Relaxed structures: amorphous SiO2/HfO2 with an oxide layer of 50% Ge and 50% Sn

Each slab has the added oxide between SiO2 below and HfO2 above. Learned potentials melted, quenched and relaxed it. DFT then relaxed only its middle, for up to 12 steps.

A slab (Ge4Hf24O112Si24Sn4), relaxed in r2SCAN:
168
Lattice="10.5 0 0 0 10.5 0 0 0 29" pbc="T T F"
O 9.453 3.037 5.141
O 6.88 1.986 5.151
O 0.9 5.006 5.244
O 8.8 5.603 5.365
O 7.811 8.13 5.386
O 8.746 0.333 5.524
O 3.539 5.602 5.542
O 6.226 5.941 5.644
Si 8.409 1.913 5.727
O 4.389 0.881 5.803
O 4.967 3.49 5.85
Si 9.922 4.499 5.761
O 1.839 7.519 5.755
Si 2.026 5.938 6.008
Si 7.684 6.596 5.987
Si 5.539 1.998 6.074
O 10.185 8.838 6.073
Si 8.664 9.329 6.134
O 2.057 10.131 6.055
Si 4.941 5.082 6.161
Si 1.22 8.806 6.497
Si 3.386 0.126 6.845
O 8.416 2.32 7.298
O 10.035 4.465 7.39
O 3.985 9.291 7.531
O 5.978 1.661 7.62
O 1.813 5.718 7.609
O 7.998 6.759 7.602
O 8.048 9.364 7.654
O 4.933 5.23 7.764
O 3.024 1.074 8.088
O 1.264 8.725 8.119
O 1.68 3.224 8.187
Si 0.859 4.606 8.304
O 5.887 7.891 8.313
Si 7.259 2.281 8.413
Si 7.469 8.053 8.454
Si 4.512 8.521 8.832
Si 2.837 2.378 8.986
O 6.736 3.711 9.026
Si 5.263 4.417 9.108
O 4.154 3.262 9.187
O 10.209 0.005 9.312
O 3.538 7.347 9.378
O 7.842 1.376 9.588
Si 0.777 9.29 9.554
O 0.525 4.883 9.849
O 7.792 8.149 10.017
O 4.877 9.542 10.029
Si 9.17 0.798 10.282
O 5.08 5.443 10.364
O 2.01 9.847 10.435
O 2.607 1.842 10.505
O 0.15 8.131 10.495
Si 3.869 6.485 10.728
O 9.948 1.99 11.04
O 2.612 5.623 11.254
Si 2.498 0.515 11.442
Si 1.096 5.049 11.358
O 8.614 10.275 11.375
Si 7.85 8.868 11.47
Si 4.824 9.175 11.611
O 4.282 7.643 11.804
Si 10.393 7.681 12.046
O 0.149 6.09 12.127
O 6.377 9.125 12.123
O 1.042 3.674 12.22
O 3.821 10.349 12.194
Si 0.313 2.229 12.392
O 8.814 7.938 12.375
O 1.409 1.02 12.552
O 0.881 8.437 13.087
O 9.829 2.298 13.693
O 8.25 10.393 14.066
O 7.067 2.577 14.415
O 3.191 6.981 14.454
Ge 8.477 1.565 14.571
Sn 1.542 7.92 14.871
O 5.089 4.656 14.961
O 8.035 7.401 14.978
Ge 7.502 9.11 15.037
O 5.756 9.335 15.039
O 0.295 5.997 15.086
O 4.164 1.619 15.615
Sn 5.636 2.952 15.763
Sn 3.894 5.855 15.858
Ge 9.425 6.886 15.981
O 0.042 8.333 16.047
O 1.234 2.388 16.089
Sn 0.363 4.156 16.052
O 9.04 1.779 16.243
O 2.783 9.124 16.24
Hf 4.544 10.305 16.27
O 2.267 4.907 16.497
O 8.973 5.035 16.457
O 8.061 9.5 16.61
O 6.316 1.464 16.948
Ge 7.919 1.637 17.601
O 5.872 4.101 17.628
O 3.859 6.546 17.727
O 8.939 7.11 17.78
Hf 1.843 1.864 17.935
O 5.647 9.662 17.863
O 0.748 0.056 18.08
O 0.626 3.783 18.105
O 6.462 6.966 18.135
O 3.366 0.386 18.213
Hf 7.641 5.249 18.151
O 1.255 7.052 18.243
Hf 7.553 8.742 18.322
Hf 2.062 8.973 18.258
O 8.261 3.201 18.386
O 3.264 3.24 18.57
Hf 2.306 5.193 18.577
O 8.183 0.29 18.672
Hf 5.031 3.632 19.51
Hf 4.975 6.986 19.531
O 3.646 8.619 19.525
Hf 10.224 7.054 19.606
Hf 4.89 10.352 19.581
Hf 9.973 0.11 19.735
O 8.99 5.348 19.653
Hf 9.909 3.449 19.761
O 9.001 8.714 19.78
O 5.66 1.747 19.904
O 1.054 1.884 19.901
O 3.795 5.345 19.939
O 6.338 5.207 19.999
O 0.993 5.303 20.14
O 6.22 8.782 20.103
O 0.986 8.861 20.07
O 9.093 1.788 20.355
O 5.13 0.041 21.74
O 10.379 0.038 21.737
O 5.129 3.538 21.741
O 10.378 3.534 21.732
O 5.129 7.038 21.74
O 10.376 7.037 21.733
O 2.409 0.037 21.931
O 7.659 0.043 21.935
O 2.409 3.54 21.928
O 7.657 3.541 21.934
O 2.408 7.038 21.932
O 7.658 7.042 21.94
Hf 1.294 1.788 22.213
Hf 6.543 1.791 22.224
Hf 1.296 5.287 22.215
Hf 6.546 5.291 22.225
Hf 1.296 8.788 22.216
Hf 6.547 8.792 22.223
Hf 3.881 0.038 23.323
Hf 9.133 0.04 23.323
Hf 3.879 3.538 23.323
Hf 9.134 3.538 23.321
Hf 3.882 7.037 23.324
Hf 9.136 7.038 23.324
O 2.737 1.791 23.739
O 5.179 1.788 23.7
O 7.988 1.792 23.748
O 10.431 1.789 23.693
O 2.737 5.288 23.745
O 5.18 5.289 23.699
O 10.432 5.286 23.689
O 2.737 8.789 23.746
O 5.18 8.788 23.696
O 7.99 8.794 23.75
O 10.432 8.783 23.692
O 7.99 5.289 23.75

A slab (Ge4Hf24O112Si24Sn4), relaxed in r2SCAN:
168
Lattice="10.5 0 0 0 10.5 0 0 0 30" pbc="T T F"
O 8.882 0.385 5.399
O 0.942 1.291 5.493
O 3.593 0.827 5.627
O 0.524 9.231 5.622
O 6.196 0.616 5.712
O 0.556 6.672 5.854
Si 10.387 0.167 5.979
O 2.601 3.229 6.135
Si 7.65 1.052 6.245
Si 2.325 1.642 6.236
O 7.774 2.646 6.192
O 9.667 4.363 6.351
O 2.803 8.039 6.358
O 5.389 7.23 6.542
Si 1.197 8.036 6.475
Si 4.857 0.524 6.61
O 7.023 5.058 6.615
O 4.294 5.002 6.946
Si 0.125 5.529 6.92
Si 8.195 3.984 6.971
Si 5.708 5.776 7.203
Si 4.173 8.086 7.219
Si 2.924 4.26 7.35
O 4.696 9.592 7.311
O 10.269 0.291 7.59
O 1.544 5.079 7.58
O 7.701 0.554 7.797
O 2.305 1.253 7.839
O 4.858 1.587 7.868
O 9.619 6.216 8.014
O 0.794 8.129 8.072
O 8.791 8.791 8.494
Si 8.999 10.402 8.5
O 8.339 3.732 8.568
Si 3.509 1.893 8.745
O 3.883 7.493 8.713
O 3.242 3.494 8.755
O 5.988 5.991 8.791
Si 9.894 7.629 8.75
Si 5.038 6.905 9.698
O 9.307 0.432 9.991
Si 8.576 3.715 10.145
O 5.972 8.115 10.203
O 3.557 1.366 10.271
O 10.026 2.951 10.386
O 10.07 7.641 10.389
O 8.849 5.242 10.592
O 1.685 5.944 10.795
O 4.416 5.994 10.872
Si 10.121 1.422 11.003
O 1.153 0.959 11.121
O 7.449 3.074 11.119
Si 2.661 1.285 11.644
Sn 10.468 5.552 11.573
O 8.059 8.924 11.639
Si 6.55 8.36 11.679
Ge 3.026 6.478 11.8
Si 9.512 8.282 11.811
O 3.195 8.201 11.953
O 9.386 1.492 12.44
O 2.563 2.699 12.436
O 6.649 6.902 12.39
O 5.58 9.413 12.386
O 10.481 9.372 12.48
O 3.275 0.153 12.643
O 9.616 6.955 12.768
Si 4.037 9.234 12.911
Sn 7.845 2.594 13.019
O 0.075 4.487 13.221
O 2.777 5.726 13.329
O 7.731 4.722 13.661
Si 6.754 6.072 13.754
Hf 2.114 3.933 13.875
O 6.446 1.621 13.952
Si 0.163 9.557 14.088
O 5.305 5.76 14.328
O 0.831 0.498 14.423
O 4.22 8.64 14.395
O 1.14 8.396 14.611
Hf 9.413 5.556 14.784
O 8.795 2.093 14.945
O 7.591 6.982 14.864
O 9.208 9.646 14.858
O 0.781 3.131 15.212
O 3.459 3.399 15.191
Ge 10.438 1.603 15.407
O 0.964 5.69 15.528
Sn 4.532 7.063 15.592
O 9.744 7.315 15.684
Sn 7.129 1.229 15.81
Si 0.953 7.329 15.859
Ge 8.291 8.466 15.88
O 6.91 9.727 16.094
O 2.709 7.514 16.278
O 5.987 2.783 16.527
O 9.088 4.725 16.492
Ge 4.389 3.626 16.6
O 4.498 5.352 16.898
O 0.102 1.704 17.131
Hf 0.339 3.91 17.116
O 5.558 7.595 17.179
O 0.782 7.856 17.444
O 8.287 8.3 17.642
O 7.896 1.477 17.68
Si 2.369 8.063 17.831
O 4.06 2.817 18.12
O 1.835 4.425 18.21
O 2.668 9.558 18.249
Hf 6.394 9.209 18.373
O 5.628 0.487 18.498
Hf 6.139 2.381 18.656
O 6.538 4.598 18.689
O 3.05 6.911 18.718
O 9.861 3.413 18.756
Hf 5.115 6.136 18.83
O 10.239 10.023 19.117
Hf 9.457 1.409 19.203
O 10.143 6.093 19.159
Hf 8.52 4.794 19.34
O 5.196 8.088 19.545
Hf 9.496 8.12 19.453
Hf 2.48 3.002 19.676
O 0.925 1.608 19.773
O 3.86 4.764 19.812
O 7.825 2.688 19.894
O 7.743 6.631 19.881
O 7.746 9.552 19.861
Hf 1.73 10.172 19.9
O 3.319 1.076 19.965
Hf 1.619 6.023 19.959
O 1.027 8.107 20.109
O 1.357 4.313 20.75
O 5.523 2.753 20.826
O 5.481 6.25 21.093
O 5.455 9.859 21.268
O 9.006 1.06 21.427
O 8.817 4.619 21.404
O 9.028 8.084 21.507
Hf 4.477 1.047 21.609
O 2.996 6.465 21.603
Hf 4.599 8.083 21.637
O 2.953 9.682 21.583
O 3.194 2.861 21.698
Hf 4.57 4.524 21.694
Hf 7.438 2.824 21.893
Hf 7.437 6.328 21.893
Hf 7.438 9.825 21.896
O 6.548 1.075 22.518
O 0.523 2.815 22.549
O 6.549 4.575 22.511
O 6.547 8.075 22.52
O 0.522 6.321 22.552
O 0.522 9.819 22.561
Hf 9.96 1.073 23.266
Hf 9.961 4.574 23.253
Hf 9.96 8.073 23.261
O 3.6 1.071 23.439
O 3.602 4.575 23.438
O 3.604 8.073 23.449
Hf 2.273 2.82 23.486
Hf 2.274 6.322 23.488
Hf 2.275 9.819 23.491
O 8.745 2.823 23.612
O 8.743 6.317 23.608
O 8.743 9.819 23.619
O 1.234 1.073 24.335
O 1.235 4.568 24.326
O 1.233 8.068 24.333

A slab (Ge4Hf24O112Si24Sn4), relaxed in r2SCAN:
168
Lattice="10.5 0 0 0 10.5 0 0 0 29" pbc="T T F"
O 8.595 2.858 5.061
O 0.786 3.398 5.237
O 10.207 0.818 5.325
O 5.875 2.416 5.382
O 2.65 5.409 5.399
O 3.262 2.797 5.536
O 3.583 8.041 5.609
O 1.741 9.798 5.601
Si 10.053 2.413 5.663
O 4.184 0.282 5.821
Si 2.167 3.931 5.94
Si 7.246 3.088 5.962
O 9.866 8.601 6.019
Si 4.482 1.883 6.066
Si 0.245 10.005 6.135
O 7.181 4.684 6.245
O 5.073 6.066 6.173
Si 3.532 6.531 6.213
O 7.477 7.368 6.211
Si 3.209 9.513 6.197
Si 6.567 6.095 6.748
Si 8.673 8.107 7.043
O 10.048 2.59 7.273
O 7.49 2.323 7.371
O 2.063 4.099 7.575
O 4.572 2.184 7.655
O 2.935 6.519 7.734
O 0.291 10.341 7.726
O 3.147 9.309 7.799
O 8.343 9.506 7.838
Si 8.811 2.454 8.293
O 8.938 7.068 8.312
O 6.499 6.269 8.369
Si 2.335 5.307 8.646
Si 9.527 10.202 8.735
O 9.005 1.141 9.22
Si 4.813 1.715 9.205
O 9.021 3.717 9.252
Si 3.495 9.348 9.345
Si 7.69 6.724 9.371
O 4.276 0.237 9.543
O 1.024 5.797 9.474
O 6.348 1.824 9.811
O 3.497 5.094 9.763
O 4.519 8.235 9.851
O 9.914 9.28 9.951
O 2.121 9.07 10.137
O 3.887 2.611 10.171
O 7.03 7.869 10.313
O 7.966 5.605 10.49
Si 8.826 4.272 10.75
Si 0.698 9.073 10.89
Si 5.561 7.869 11.023
Si 0.777 6.059 11.08
Si 3.665 5.464 11.341
Si 6.88 1.894 11.378
O 8.006 3.093 11.545
O 10.187 4.871 11.475
O 0.33 7.585 11.46
O 4.937 6.456 11.589
Si 4.012 2.609 11.784
O 2.218 6.015 11.813
O 0.755 10.438 11.757
O 7.407 0.473 11.996
O 5.529 2.241 12.215
O 5.678 8.953 12.224
O 3.834 4.137 12.259
O 2.937 1.55 12.379
Si 1.463 0.968 12.781
O 0.498 2.21 13.096
Si 6.699 9.922 13.062
O 7.713 8.982 13.948
O 1.665 10.428 14.02
O 5.89 0.334 14.122
O 1.309 4.743 14.319
Sn 0.046 3.265 14.698
O 8.851 4.294 15.055
O 9.577 1.64 15.362
Ge 2.529 10.274 15.472
O 3.509 8.836 15.612
O 3.54 1.13 15.782
O 4.038 5.961 15.81
Sn 7.812 8.403 15.84
Hf 5.495 0.97 15.898
Sn 2.388 4.865 15.936
O 9.297 6.999 16.017
Ge 8.369 5.52 16.149
O 6.836 6.544 16.254
O 6.284 2.67 16.401
O 1.323 3.141 16.416
Ge 10.034 0.51 16.518
O 6.298 9.704 16.615
O 1.146 10.148 16.596
O 1.756 6.67 16.652
Ge 3.473 7.439 16.664
O 8.959 9.728 16.776
O 7.959 4.798 17.805
O 4.809 7.538 17.948
O 2.663 4.61 18.109
O 5.206 1.112 18.235
O 10.391 1.214 18.161
O 2.575 8.325 18.242
O 7.755 1.192 18.311
O 2.409 1.175 18.44
Hf 6.52 2.887 18.358
O 5.382 4.63 18.385
O 0.12 4.769 18.357
Hf 6.498 6.34 18.414
O 7.509 8.175 18.389
Hf 1.37 2.966 18.529
Hf 1.228 6.495 18.645
O 0.052 8.191 18.563
Sn 6.681 10.021 18.589
Hf 1.357 9.921 18.763
Hf 3.887 1.206 19.824
Hf 9.123 1.253 19.843
Hf 3.955 4.663 19.799
Hf 9.204 4.701 19.789
Hf 3.937 8.121 19.825
O 8.026 3.071 19.858
O 7.983 6.317 19.914
Hf 9.046 8.13 19.865
O 2.744 6.407 19.997
O 2.784 3.003 20.052
O 5.335 9.763 20.108
O 8.083 9.954 20.112
O 5.3 2.845 20.215
O 0.069 2.881 20.207
O 5.317 6.49 20.246
O 2.822 9.885 20.175
O 10.485 6.408 20.34
O 0.069 10.098 20.302
O 4.166 1.172 21.935
O 9.417 1.178 21.929
O 4.163 4.675 21.933
O 9.411 4.677 21.93
O 4.165 8.175 21.936
O 9.414 8.169 21.933
O 1.442 1.171 22.131
O 6.694 1.172 22.122
O 1.44 4.672 22.135
O 6.69 4.672 22.123
O 1.442 8.166 22.134
O 6.692 8.172 22.124
Hf 0.327 2.921 22.417
Hf 5.576 2.921 22.414
Hf 0.326 6.419 22.423
Hf 5.576 6.422 22.413
Hf 0.329 9.919 22.416
Hf 5.575 9.922 22.417
Hf 2.913 1.169 23.52
Hf 8.163 1.172 23.512
Hf 2.914 4.67 23.521
Hf 8.16 4.671 23.514
Hf 2.913 8.168 23.523
Hf 8.161 8.171 23.515
O 1.765 2.92 23.947
O 4.206 2.921 23.887
O 7.013 2.922 23.94
O 9.454 2.924 23.885
O 4.209 6.422 23.889
O 7.014 6.422 23.938
O 9.455 6.421 23.894
O 1.765 9.918 23.946
O 4.207 9.924 23.892
O 7.014 9.922 23.941
O 9.455 9.925 23.883
O 1.767 6.419 23.953

A slab (Ge4Hf24O112Si24Sn4), relaxed in r2SCAN:
168
Lattice="10.5 0 0 0 10.5 0 0 0 29" pbc="T T F"
O 2.804 2.815 5.141
O 8.186 3.61 5.122
O 5.684 2.677 5.288
O 4.209 0.537 5.351
O 9.304 6.249 5.378
O 7.726 0.898 5.506
O 0.268 4.088 5.462
O 0.856 7.983 5.563
Si 4.201 2.12 5.713
Si 7.235 2.443 5.796
Si 9.264 4.665 5.795
O 8.827 8.846 5.805
O 6.186 9.282 5.784
O 3.549 8.567 5.871
Si 1.425 3.113 6.032
Si 9.853 7.605 6.114
Si 4.667 9.713 6.172
Si 7.643 9.903 6.197
O 0.707 1.694 6.426
Si 2.077 8.446 6.547
O 1.689 9.894 7.151
O 4.124 2.274 7.319
O 8.797 4.752 7.35
O 7.365 2.613 7.419
O 1.978 3.761 7.417
Si 0.971 0.713 7.709
O 10.065 7.369 7.741
O 2.145 7.383 7.779
O 4.688 10.034 7.761
O 7.71 10.076 7.808
Si 2.926 2.761 8.286
Si 7.881 3.848 8.336
O 10.11 0.345 8.472
O 1.993 1.491 8.716
Si 0.854 7.152 8.744
O 6.692 4.7 9.04
Si 8.657 10.376 9.073
Si 4.307 9.746 9.273
O 8.906 3.355 9.488
O 3.592 3.55 9.473
O 0.892 5.688 9.452
O 3.865 8.398 9.802
O 7.819 0.952 9.959
O 0.965 8.245 9.957
O 8.786 9.119 10.108
O 4.508 0.562 10.166
Si 6.516 5.145 10.601
O 6.222 6.697 10.844
Si 3.771 3.853 11.034
Si 1.082 5.281 11.024
Si 9.026 3.696 11.07
O 5.265 4.379 11.265
O 0.037 4.117 11.414
O 2.58 4.842 11.443
O 7.914 4.836 11.369
Si 7.666 1.198 11.563
Si 1.095 8.116 11.586
Si 4.577 1.156 11.699
O 3.661 2.467 11.841
Si 8.822 9.058 11.75
O 8.642 2.41 11.946
O 0.759 6.573 11.904
O 6.13 1.501 11.959
O 2.514 8.552 12.224
O 5.323 8.688 12.162
O 10.368 8.97 12.225
Si 6.35 7.441 12.278
O 8.183 10.407 12.35
O 7.916 7.869 12.36
O 3.92 0.174 12.779
Si 3.903 9.074 12.836
O 5.878 6.59 13.579
O 1.02 7.246 14.432
O 4.062 8.578 14.415
O 8.409 3.632 14.614
O 3.635 5.693 15.035
Ge 4.877 6.945 14.997
O 8.932 6.282 15.247
O 8.954 8.997 15.171
Ge 10.031 7.651 15.261
O 2.662 0.813 15.506
O 7.494 0.817 15.484
Ge 9.449 4.669 15.621
Sn 2.001 6.347 16.007
Sn 7.457 2.693 16.137
O 0.695 4.658 16.074
O 5.919 7.364 16.314
Sn 3.453 9.62 16.293
Ge 8.537 10.222 16.372
Sn 3.779 2.082 16.542
O 5.492 3.382 16.496
O 4.961 0.414 16.699
O 3.326 7.72 16.71
O 9.964 0.57 16.81
O 0.444 7.615 16.785
O 8.951 3.815 17.112
O 2.181 2.538 17.772
O 7.582 9.734 17.827
O 2.309 9.805 18.015
O 1.887 5.791 18.098
O 7.194 2.151 18.159
Hf 0.526 4.065 18.348
O 4.519 5.584 18.326
O 7.02 5.567 18.286
Hf 5.749 7.24 18.317
Hf 0.598 0.455 18.48
O 9.832 5.776 18.486
O 4.907 9.156 18.524
O 4.578 2.167 18.566
Hf 5.885 0.455 18.659
O 10.255 2.263 18.739
Hf 5.803 3.97 18.676
O 10.116 9.189 18.651
Hf 0.495 7.387 18.775
O 7.284 7.628 19.654
Hf 3.176 5.763 19.831
Hf 3.312 9.307 19.845
Hf 8.559 2.241 19.884
Hf 3.057 2.332 19.931
O 1.918 4.028 19.936
Hf 8.352 5.689 19.864
Hf 8.483 9.275 19.861
O 2.068 7.606 19.977
O 7.293 0.464 20.114
O 2.033 0.603 20.057
O 7.226 3.867 20.115
O 4.575 0.445 20.328
O 9.791 0.475 20.32
O 4.489 4.008 20.321
O 9.716 4.053 20.299
O 4.543 7.376 20.258
O 9.698 7.433 20.389
O 3.359 2.229 21.981
O 8.61 2.237 21.985
O 3.365 5.735 21.98
O 8.613 5.734 21.986
O 3.363 9.241 21.985
O 8.614 9.234 21.985
O 0.638 2.235 22.181
O 5.888 2.233 22.178
O 0.64 5.733 22.175
O 5.891 5.735 22.182
O 0.64 9.234 22.183
O 5.892 9.235 22.176
Hf 4.773 0.483 22.469
Hf 10.026 0.484 22.469
Hf 4.777 3.984 22.464
Hf 10.024 3.984 22.469
Hf 4.778 7.486 22.466
Hf 10.026 7.483 22.469
Hf 2.111 2.233 23.568
Hf 7.359 2.233 23.569
Hf 2.112 5.732 23.564
Hf 7.363 5.733 23.572
Hf 2.112 9.234 23.57
Hf 7.361 9.234 23.569
O 3.405 0.485 23.944
O 8.653 0.486 23.94
O 3.406 3.983 23.934
O 8.656 3.986 23.944
O 3.406 7.486 23.936
O 8.656 7.484 23.942
O 0.963 0.485 23.996
O 6.212 0.483 23.995
O 0.965 3.986 23.994
O 6.214 3.984 23.993
O 0.965 7.481 23.995
O 6.215 7.487 23.997

A slab (Ge4Hf24O112Si24Sn4), relaxed in r2SCAN:
168
Lattice="10.5 0 0 0 10.5 0 0 0 29" pbc="T T F"
O 7.322 1.73 5.075
O 6.641 9.567 5.154
O 9.236 10.458 5.183
O 7.495 7.1 5.34
O 0.609 8.67 5.299
O 7.77 4.581 5.392
O 1.306 0.767 5.543
Si 7.697 0.242 5.627
O 10.034 6.24 5.606
O 4.83 7.526 5.742
O 2.22 6.694 5.8
Si 0.179 10.134 5.838
Si 6.352 8.117 5.886
O 3.028 2.708 6.013
Si 7.357 3.101 5.981
Si 8.454 5.959 5.983
O 4.219 4.967 6.103
Si 0.727 7.261 6.1
Si 3.73 6.478 6.367
O 5.844 3.1 6.598
Si 1.938 1.7 6.715
Si 4.263 3.494 6.769
O 8.655 2.882 6.91
O 7.672 0.173 7.261
O 0.671 2.4 7.516
O 6.643 8.289 7.469
O 0.143 10.117 7.468
O 8.443 6.073 7.616
O 0.541 7.594 7.701
O 2.887 0.908 7.802
O 3.634 6.554 7.964
Si 9.725 2.888 8.097
Si 7.491 9.409 8.27
O 3.903 3.24 8.362
Si 0.024 8.908 8.549
O 10.012 4.357 8.732
O 8.901 8.751 8.708
Si 8.822 5.385 9.034
Si 3.487 1.815 9.061
O 9.07 2.103 9.359
Si 3.182 6.465 9.493
O 4.53 0.736 9.611
O 7.651 4.401 9.638
O 1.822 5.575 9.591
O 6.758 9.874 9.607
O 0.593 9.417 9.948
O 6.599 2.008 10.212
O 9.64 6.233 10.157
O 2.82 7.9 10.199
Si 5.945 0.538 10.332
Si 7.935 2.893 10.27
O 2.728 2.375 10.418
O 4.385 5.887 10.458
Si 0.595 5.599 10.68
O 0.512 4.146 11.357
Si 0.233 9.696 11.52
Si 2.255 7.803 11.738
O 8.434 2.969 11.782
O 1.057 6.71 11.777
O 10.402 0.719 11.871
Si 3.092 2.921 11.91
O 9.553 8.632 11.881
O 5.774 10.497 11.853
Si 4.18 5.793 12.079
O 3.196 4.501 12.238
Sn 10.273 2.633 12.349
O 1.646 9.219 12.263
O 4.527 2.389 12.43
O 3.458 7.157 12.619
O 1.905 2.26 12.891
O 5.522 5.66 12.959
Ge 5.316 1.018 13.172
O 7.426 7.432 13.34
Ge 9.076 8.046 13.449
O 6.798 1.507 13.946
Si 6.652 6.174 13.991
O 4.079 0.318 14.201
O 10.025 3.305 14.167
O 9.865 6.688 14.222
O 9.166 9.629 14.215
O 7.485 4.835 14.474
Sn 2.384 1.207 14.562
Hf 9.841 4.955 15.164
O 1.05 0.12 15.411
O 6.136 6.594 15.529
Ge 7.221 1.17 15.617
O 2.808 2.66 15.733
Ge 9.894 10.139 15.714
O 6.766 10.021 15.856
O 1.138 4.779 15.975
O 8.97 1.156 16.197
Sn 6.536 4.539 16.329
O 3.88 5.01 16.438
O 4.048 8.663 16.429
O 6.612 2.543 16.483
Si 2.535 4.081 16.451
Hf 5.999 8.414 16.677
O 8.545 4.925 16.823
O 9.583 8.862 16.785
O 2.519 3.848 18.1
O 5.731 4.457 18.143
O 7.427 7.784 18.064
O 5.34 9.886 18.26
O 0.089 0.128 18.403
O 10.465 3.503 18.382
O 2.469 6.982 18.354
O 5.054 7.123 18.363
Sn 3.673 8.674 18.356
Hf 9.355 1.75 18.506
Hf 3.821 5.428 18.593
O 10.051 6.943 18.659
O 7.976 0.309 18.827
Hf 9.15 5.083 18.82
Hf 9.096 8.882 18.756
O 8.05 3.177 19.13
O 2.362 9.07 19.747
Hf 1.382 3.531 19.899
Hf 1.146 7.006 19.921
Hf 6.446 7.211 19.924
Hf 6.307 10.417 19.93
O 2.359 1.79 19.962
Hf 6.347 3.695 19.963
O 7.613 5.525 20.001
Hf 1.235 0.204 20.054
O 2.413 5.281 20.165
O 5.577 1.834 20.301
O 7.651 8.795 20.317
O 10.246 1.792 20.396
O 10.426 5.201 20.433
O 5.044 5.312 20.387
O 10.42 8.815 20.413
O 5.06 8.758 20.478
O 1.03 0.058 22.088
O 6.279 0.058 22.077
O 1.029 3.556 22.084
O 6.277 3.561 22.078
O 1.031 7.061 22.083
O 6.279 7.057 22.076
O 3.752 0.061 22.27
O 9.005 0.059 22.277
O 3.748 3.559 22.269
O 9.003 3.56 22.277
O 3.753 7.059 22.277
O 9.001 7.062 22.272
Hf 4.868 1.811 22.557
Hf 10.12 1.81 22.569
Hf 4.865 5.308 22.559
Hf 10.116 5.312 22.563
Hf 4.868 8.811 22.557
Hf 10.12 8.809 22.568
Hf 2.287 0.058 23.669
Hf 7.532 0.057 23.663
Hf 2.282 3.557 23.667
Hf 7.529 3.559 23.664
Hf 2.282 7.059 23.668
Hf 7.529 7.058 23.662
O 0.988 1.81 24.045
O 6.236 1.812 24.03
O 0.984 5.313 24.035
O 6.232 5.309 24.034
O 0.99 8.808 24.043
O 6.236 8.81 24.031
O 3.432 1.809 24.086
O 8.677 1.809 24.09
O 3.426 5.305 24.088
O 8.674 5.311 24.087
O 3.432 8.812 24.087
O 8.678 8.807 24.09
